Relaxed structures: P-3m1 MgO2H2(0001) on 4H SiC(0001)B

4 cells of MgO2H2(0001) on 4 of SiC(0001)B, with [2-1-10] along [11-20]; the film is strained by −1.5% and −1.5% in the plane and +0.9% along its normal. The learned potential PET-MAD placed the film on the substrate, for up to three pairs of terminations. DFT then relaxed up to 6 Å on each side of the interface, with the rest of the substrate held and the rest of the film rigid, and the same atoms of each slab alone.

The interface (40 C, 32 H, 16 Mg, 32 O and 40 Si atoms), relaxed in r2SCAN+rVV10:
160
Lattice="6.1479 0 0 3.074 5.3243 0 0 0 56" pbc="T T F"
Si 1.573 0.908 6.581
Si 4.57 0.908 6.582
Si 3.072 3.503 6.58
C 9.22 5.322 6.829
C 3.072 0.026 6.864
C 1.562 2.645 6.87
C 4.585 2.647 6.866
Si 4.617 2.666 8.749
Si 6.146 5.317 8.749
Si 6.146 0 8.842
Si 7.678 2.666 8.752
C 3.073 1.774 9.401
C 6.147 1.779 9.383
C 4.613 4.434 9.383
C 7.68 4.435 9.383
Si 3.074 1.775 11.288
Si 6.148 1.775 11.288
Si 4.611 4.437 11.288
Si 7.685 4.437 11.288
C 0 0 11.918
C 3.074 0 11.918
C 1.537 2.662 11.918
C 4.611 2.662 11.918
Si 0 0 13.804
Si 3.074 0 13.804
Si 1.537 2.662 13.804
Si 4.611 2.662 13.804
C 1.537 0.887 14.427
C 4.611 0.887 14.427
C 3.074 3.549 14.427
C 6.148 3.549 14.427
Si 1.537 0.887 16.319
Si 4.611 0.887 16.319
Si 3.074 3.549 16.319
Si 6.148 3.549 16.319
C 0 0 16.95
C 3.074 0 16.95
C 1.537 2.662 16.95
C 4.611 2.662 16.95
Si 0 0 18.835
Si 3.074 0 18.835
Si 1.537 2.662 18.835
Si 4.611 2.662 18.835
C 3.074 1.775 19.458
C 6.148 1.775 19.458
C 4.611 4.437 19.458
C 7.685 4.437 19.458
Si 3.074 1.775 21.351
Si 6.148 1.775 21.351
Si 4.611 4.437 21.351
Si 7.685 4.437 21.351
C 0 0 21.981
C 3.074 0 21.981
C 1.537 2.662 21.981
C 4.611 2.662 21.981
Si 0 0 23.867
Si 3.074 0 23.867
Si 1.537 2.662 23.867
Si 4.611 2.662 23.867
C 1.537 0.887 24.49
C 4.611 0.887 24.49
C 3.074 3.549 24.49
C 6.148 3.549 24.49
Si 1.538 0.886 26.367
Si 4.612 0.9 26.39
Si 3.086 3.542 26.389
Si 6.137 3.542 26.391
C 3.074 0 26.973
C 1.54 2.659 26.973
C 3.078 5.323 26.973
C 4.61 2.662 27.137
Si 7.684 2.749 28.832
Si 6.228 5.277 28.831
Si 9.146 5.28 28.831
Si 4.613 2.659 29.146
C 7.687 4.435 29.495
C 2.979 1.712 29.576
C 6.244 1.718 29.561
C 4.617 4.548 29.574
Si 1.539 0.884 30.45
H 4.465 0.649 31.509
H 2.72 3.733 31.522
H 6.226 3.745 31.507
H 6.494 1.512 32.004
O 1.209 1.052 32.175
O 4.497 0.876 32.455
O 2.901 3.621 32.472
O 6.063 3.615 32.458
Mg 4.467 2.712 33.328
Mg 3.012 0.004 33.542
Mg 7.579 2.78 33.545
Mg 9.04 5.303 33.559
O 2.939 1.801 34.484
O 6.03 1.81 34.479
O 4.495 4.492 34.492
O 7.556 4.476 34.672
H 2.946 1.784 35.446
H 5.989 1.833 35.439
H 4.506 4.523 35.453
H 7.558 4.451 35.633
H 4.488 0.914 36.135
H 1.381 0.963 36.136
H 2.984 3.575 36.135
H 6.001 3.587 36.135
O 1.41 0.928 37.094
O 4.484 0.928 37.094
O 2.947 3.591 37.094
O 6.021 3.591 37.094
Mg 2.947 0.041 38.144
Mg 6.021 0.041 38.144
Mg 4.484 2.703 38.144
Mg 7.558 2.703 38.144
O 2.947 1.816 39.194
O 6.021 1.816 39.194
O 4.484 4.478 39.194
O 7.558 4.478 39.194
H 2.947 1.816 40.158
H 6.022 1.816 40.158
H 4.484 4.478 40.158
H 7.559 4.478 40.158
H 1.41 0.928 40.743
H 4.484 0.928 40.743
H 2.947 3.59 40.743
H 6.021 3.59 40.743
O 1.41 0.928 41.707
O 4.484 0.928 41.707
O 2.947 3.591 41.707
O 6.021 3.591 41.707
Mg 2.947 0.041 42.757
Mg 6.021 0.041 42.757
Mg 4.484 2.703 42.757
Mg 7.558 2.703 42.757
O 2.947 1.816 43.807
O 6.021 1.816 43.807
O 4.484 4.478 43.807
O 7.558 4.478 43.807
H 2.947 1.816 44.771
H 6.022 1.816 44.771
H 4.484 4.478 44.771
H 7.559 4.478 44.771
H 1.407 0.93 45.398
H 4.481 0.93 45.398
H 2.944 3.592 45.398
H 6.018 3.592 45.398
O 1.413 0.933 46.357
O 4.487 0.933 46.357
O 2.95 3.595 46.357
O 6.024 3.595 46.357
Mg 2.949 0.045 47.413
Mg 6.023 0.045 47.413
Mg 4.486 2.707 47.413
Mg 7.56 2.707 47.413
O 2.949 1.82 48.449
O 6.023 1.82 48.449
O 4.486 4.482 48.449
O 7.56 4.482 48.449
H 2.955 1.822 49.403
H 6.029 1.822 49.403
H 4.492 4.484 49.403
H 7.566 4.484 49.403

The strained slab of P-3m1 MgO2H2(0001) alone (32 H, 16 Mg and 32 O atoms), relaxed in r2SCAN+rVV10:
80
Lattice="6.1479 0 0 3.074 5.3243 0 0 0 32" pbc="T T F"
H 3.088 1.661 7.043
H 6.162 1.661 7.043
H 4.625 4.323 7.043
H 7.699 4.323 7.043
O 3.086 1.663 7.998
O 6.16 1.663 7.998
O 4.623 4.325 7.998
O 7.697 4.325 7.998
Mg 1.549 0.775 9.041
Mg 4.623 0.775 9.04
Mg 3.086 3.437 9.041
Mg 6.16 3.437 9.041
O 1.549 2.55 10.093
O 4.623 2.55 10.093
O 3.086 5.212 10.093
O 6.16 5.212 10.093
H 1.547 2.551 11.053
H 4.621 2.551 11.053
H 3.084 5.214 11.053
H 6.158 5.214 11.053
H 3.083 1.665 11.682
H 6.157 1.665 11.682
H 4.62 4.328 11.682
H 7.694 4.327 11.682
O 3.084 1.665 12.642
O 6.158 1.665 12.642
O 4.621 4.328 12.642
O 7.695 4.328 12.642
Mg 1.547 0.778 13.692
Mg 4.621 0.778 13.692
Mg 3.084 3.44 13.692
Mg 6.158 3.44 13.692
O 1.547 2.553 14.742
O 4.621 2.553 14.742
O 3.084 5.215 14.742
O 6.158 5.215 14.742
H 1.548 2.553 15.706
H 4.622 2.553 15.706
H 3.085 5.215 15.706
H 6.159 5.215 15.706
H 3.084 1.665 16.291
H 6.158 1.665 16.291
H 4.621 4.327 16.291
H 7.695 4.327 16.291
O 3.084 1.665 17.255
O 6.158 1.665 17.255
O 4.621 4.328 17.255
O 7.695 4.328 17.255
Mg 1.547 0.778 18.305
Mg 4.621 0.778 18.305
Mg 3.084 3.44 18.305
Mg 6.158 3.44 18.305
O 1.547 2.553 19.355
O 4.621 2.553 19.355
O 3.084 5.215 19.355
O 6.158 5.215 19.355
H 1.548 2.553 20.319
H 4.622 2.553 20.319
H 3.085 5.215 20.319
H 6.159 5.215 20.319
H 3.081 1.667 20.946
H 6.155 1.667 20.946
H 4.618 4.329 20.946
H 7.692 4.329 20.946
O 3.087 1.67 21.905
O 6.161 1.67 21.905
O 4.624 4.332 21.905
O 7.698 4.332 21.905
Mg 1.549 0.782 22.961
Mg 4.623 0.782 22.961
Mg 3.086 3.444 22.961
Mg 6.16 3.444 22.961
O 1.549 2.557 23.997
O 4.623 2.557 23.997
O 3.086 5.219 23.997
O 6.16 5.219 23.997
H 1.555 2.559 24.951
H 4.629 2.559 24.951
H 3.092 5.221 24.951
H 6.166 5.221 24.951

The interface (40 C, 32 H, 16 Mg, 32 O and 40 Si atoms), relaxed in r2SCAN+rVV10:
160
Lattice="6.1479 0 0 3.074 5.3243 0 0 0 56" pbc="T T F"
Si 4.613 2.718 6.605
Si 3.12 5.3 6.606
Si 6.101 5.298 6.608
C 4.61 0.888 6.828
C 1.537 0.869 6.857
C 3.093 3.561 6.858
C 6.135 3.558 6.856
Si 1.537 0.919 8.72
Si 3.049 3.534 8.72
Si 6.177 3.534 8.719
Si 4.612 0.889 8.832
C 1.538 2.662 9.386
C 4.612 2.668 9.367
C 3.079 5.322 9.367
C 6.144 5.322 9.367
Si 0 0 11.267
Si 3.074 0 11.267
Si 1.537 2.662 11.267
Si 4.611 2.662 11.267
C 3.074 1.775 11.89
C 6.148 1.775 11.89
C 4.611 4.437 11.89
C 7.685 4.437 11.89
Si 3.074 1.775 13.782
Si 6.148 1.775 13.782
Si 4.611 4.437 13.782
Si 7.685 4.437 13.782
C 0 0 14.413
C 3.074 0 14.413
C 1.537 2.662 14.413
C 4.611 2.662 14.413
Si 0 0 16.299
Si 3.074 0 16.299
Si 1.537 2.662 16.299
Si 4.611 2.662 16.299
C 1.537 0.887 16.922
C 4.611 0.887 16.922
C 3.074 3.549 16.922
C 6.148 3.549 16.922
Si 1.537 0.887 18.814
Si 4.611 0.887 18.814
Si 3.074 3.549 18.814
Si 6.148 3.549 18.814
C 0 0 19.444
C 3.074 0 19.444
C 1.537 2.662 19.444
C 4.611 2.662 19.444
Si 0 0 21.33
Si 3.074 0 21.33
Si 1.537 2.662 21.33
Si 4.611 2.662 21.33
C 3.074 1.775 21.953
C 6.148 1.775 21.953
C 4.611 4.437 21.953
C 7.685 4.437 21.953
Si 3.074 1.775 23.845
Si 6.148 1.775 23.845
Si 4.611 4.437 23.845
Si 7.685 4.437 23.845
C 0 0 24.476
C 3.074 0 24.476
C 1.537 2.662 24.476
C 4.611 2.662 24.476
Si 7.685 2.664 26.331
Si 3.084 0.007 26.375
Si 6.138 0.007 26.375
Si 4.611 2.651 26.378
C 1.537 0.892 26.943
C 3.07 3.55 26.944
C 6.151 3.55 26.944
C 4.611 0.886 27.111
Si 1.537 0.984 28.805
Si 2.994 3.503 28.807
Si 6.227 3.503 28.807
Si 4.611 0.891 29.122
C 7.685 2.665 29.485
C 4.611 2.773 29.538
C 3.174 5.274 29.553
C 6.047 5.274 29.552
Si 4.611 4.44 30.425
H 2.833 1.763 31.486
H 6.402 1.767 31.486
H 7.688 4.043 31.5
H 4.625 3.095 31.983
O 4.615 4.074 32.149
O 3.038 1.68 32.434
O 6.193 1.683 32.434
O 7.69 4.257 32.45
Mg 4.616 0.745 33.306
Mg 1.542 0.84 33.522
Mg 3.001 3.407 33.529
Mg 6.233 3.408 33.533
O 4.617 2.55 34.456
O 3.097 5.202 34.465
O 6.136 5.202 34.467
O 1.543 2.538 34.65
H 4.614 2.505 35.417
H 3.119 5.207 35.426
H 6.116 5.208 35.428
H 1.542 2.553 35.612
H 3.08 1.651 36.116
H 6.15 1.651 36.116
H 4.617 4.275 36.117
H 7.691 4.354 36.117
O 3.079 1.653 37.075
O 6.153 1.653 37.075
O 4.616 4.315 37.075
O 7.69 4.315 37.075
Mg 1.542 0.765 38.126
Mg 4.616 0.765 38.126
Mg 3.079 3.427 38.126
Mg 6.153 3.427 38.126
O 1.542 2.54 39.175
O 4.616 2.54 39.175
O 3.079 5.202 39.175
O 6.153 5.202 39.175
H 1.543 2.54 40.14
H 4.617 2.54 40.14
H 3.08 5.202 40.14
H 6.154 5.202 40.14
H 3.08 1.653 40.724
H 6.154 1.653 40.724
H 4.617 4.315 40.724
H 7.691 4.315 40.724
O 3.079 1.653 41.688
O 6.153 1.653 41.688
O 4.616 4.315 41.688
O 7.69 4.315 41.688
Mg 1.542 0.765 42.738
Mg 4.616 0.765 42.738
Mg 3.079 3.427 42.738
Mg 6.153 3.427 42.738
O 1.542 2.54 43.788
O 4.616 2.54 43.788
O 3.079 5.202 43.788
O 6.153 5.202 43.788
H 1.543 2.54 44.753
H 4.617 2.54 44.753
H 3.08 5.202 44.753
H 6.154 5.202 44.753
H 3.076 1.654 45.38
H 6.15 1.654 45.38
H 4.613 4.316 45.38
H 7.687 4.316 45.38
O 3.083 1.657 46.338
O 6.157 1.657 46.338
O 4.62 4.319 46.338
O 7.694 4.319 46.338
Mg 1.544 0.769 47.395
Mg 4.618 0.769 47.395
Mg 3.081 3.431 47.395
Mg 6.155 3.431 47.395
O 1.544 2.545 48.43
O 4.618 2.545 48.43
O 3.081 5.207 48.43
O 6.155 5.207 48.43
H 1.55 2.546 49.384
H 4.624 2.546 49.384
H 3.087 5.209 49.384
H 6.161 5.209 49.384

The interface (40 C, 32 H, 16 Mg, 32 O and 40 Si atoms), relaxed in r2SCAN+rVV10:
160
Lattice="6.1479 0 0 3.074 5.3243 0 0 0 57.6" pbc="T T F"
C 7.685 4.431 6.614
Si 4.61 0.685 7.726
Si 2.901 3.646 7.725
Si 6.318 3.648 7.728
C 4.608 2.66 8.083
Si 1.534 0.886 8.302
C 0.013 0.008 8.564
C 3.054 0.009 8.564
C 1.534 2.643 8.565
Si 4.61 2.663 10.251
Si 7.682 2.668 10.438
Si 6.152 5.321 10.438
Si 9.212 5.32 10.438
C 3.091 1.785 10.989
C 6.128 1.784 10.988
C 4.608 4.417 10.989
C 7.682 4.436 11.026
Si 3.074 1.775 12.9
Si 6.148 1.775 12.9
Si 4.611 4.437 12.9
Si 7.685 4.437 12.9
C 0 0 13.531
C 3.074 0 13.531
C 1.537 2.662 13.531
C 4.611 2.662 13.531
Si 0 0 15.417
Si 3.074 0 15.417
Si 1.537 2.662 15.417
Si 4.611 2.662 15.417
C 1.537 0.887 16.04
C 4.611 0.887 16.04
C 3.074 3.549 16.04
C 6.148 3.549 16.04
Si 1.537 0.887 17.932
Si 4.611 0.887 17.932
Si 3.074 3.549 17.932
Si 6.148 3.549 17.932
C 0 0 18.562
C 3.074 0 18.562
C 1.537 2.662 18.562
C 4.611 2.662 18.562
Si 0 0 20.448
Si 3.074 0 20.448
Si 1.537 2.662 20.448
Si 4.611 2.662 20.448
C 3.074 1.775 21.071
C 6.148 1.775 21.071
C 4.611 4.437 21.071
C 7.685 4.437 21.071
Si 3.074 1.775 22.963
Si 6.148 1.775 22.963
Si 4.611 4.437 22.963
Si 7.685 4.437 22.963
C 0 0 23.594
C 3.074 0 23.594
C 1.537 2.662 23.594
C 4.611 2.662 23.594
Si 0 0 25.48
Si 3.074 0 25.48
Si 1.537 2.662 25.48
Si 4.611 2.662 25.48
C 1.537 0.887 26.105
C 4.611 0.884 26.09
C 3.071 3.551 26.09
C 6.151 3.551 26.089
Si 1.536 0.886 28.005
Si 4.61 0.898 27.99
Si 3.084 3.542 27.99
Si 6.136 3.542 27.989
C 4.61 2.66 28.577
C 7.683 2.685 28.618
C 6.167 5.31 28.618
C 9.2 5.311 28.62
Si 0.219 0.126 30.509
Si 2.851 0.126 30.505
Si 1.535 2.405 30.505
Si 4.609 2.659 30.492
C 3.114 1.797 31.069
C 6.104 1.797 31.069
C 4.61 4.385 31.068
H 2.8 1.602 33.228
H 5.837 1.6 33.218
H 4.317 4.233 33.218
H 7.23 4.153 33.219
O 2.706 1.544 34.187
O 5.782 1.55 34.18
O 4.25 4.204 34.18
O 7.311 4.202 34.172
Mg 4.247 2.433 35.205
Mg 7.318 2.426 35.209
Mg 5.777 5.096 35.208
Mg 8.86 5.096 35.178
O 1.169 0.656 36.279
O 4.249 0.651 36.267
O 2.704 3.326 36.267
O 5.783 3.32 36.285
H 4.257 0.634 37.227
H 1.169 0.656 37.239
H 2.697 3.343 37.227
H 5.774 3.315 37.245
H 2.715 1.548 37.845
H 5.778 1.541 37.845
H 4.242 4.205 37.845
H 7.302 4.195 37.845
O 2.702 1.54 38.805
O 5.776 1.54 38.805
O 4.239 4.202 38.805
O 7.313 4.202 38.805
Mg 4.239 2.428 39.855
Mg 7.313 2.428 39.855
Mg 5.776 5.09 39.855
Mg 8.85 5.09 39.855
O 1.165 0.653 40.906
O 4.239 0.653 40.906
O 2.702 3.315 40.906
O 5.776 3.315 40.906
H 1.166 0.653 41.87
H 4.24 0.653 41.87
H 2.703 3.315 41.87
H 5.777 3.315 41.87
H 2.703 1.54 42.454
H 5.777 1.54 42.454
H 4.24 4.202 42.454
H 7.314 4.202 42.454
O 2.702 1.54 43.418
O 5.776 1.54 43.418
O 4.239 4.202 43.418
O 7.313 4.202 43.418
Mg 4.239 2.428 44.469
Mg 7.313 2.428 44.469
Mg 5.776 5.09 44.469
Mg 8.85 5.09 44.469
O 1.165 0.653 45.519
O 4.239 0.653 45.519
O 2.702 3.315 45.519
O 5.776 3.315 45.519
H 1.166 0.653 46.483
H 4.24 0.653 46.483
H 2.703 3.315 46.483
H 5.777 3.315 46.483
H 2.7 1.539 47.11
H 5.773 1.539 47.11
H 4.237 4.201 47.11
H 7.31 4.201 47.11
O 2.705 1.536 48.068
O 5.779 1.536 48.068
O 4.242 4.198 48.068
O 7.316 4.198 48.068
Mg 4.241 2.424 49.125
Mg 7.315 2.424 49.125
Mg 5.778 5.086 49.125
Mg 8.852 5.086 49.125
O 1.167 0.648 50.16
O 4.241 0.648 50.16
O 2.704 3.311 50.16
O 5.778 3.311 50.16
H 1.173 0.647 51.114
H 4.247 0.647 51.114
H 2.71 3.309 51.114
H 5.784 3.309 51.114
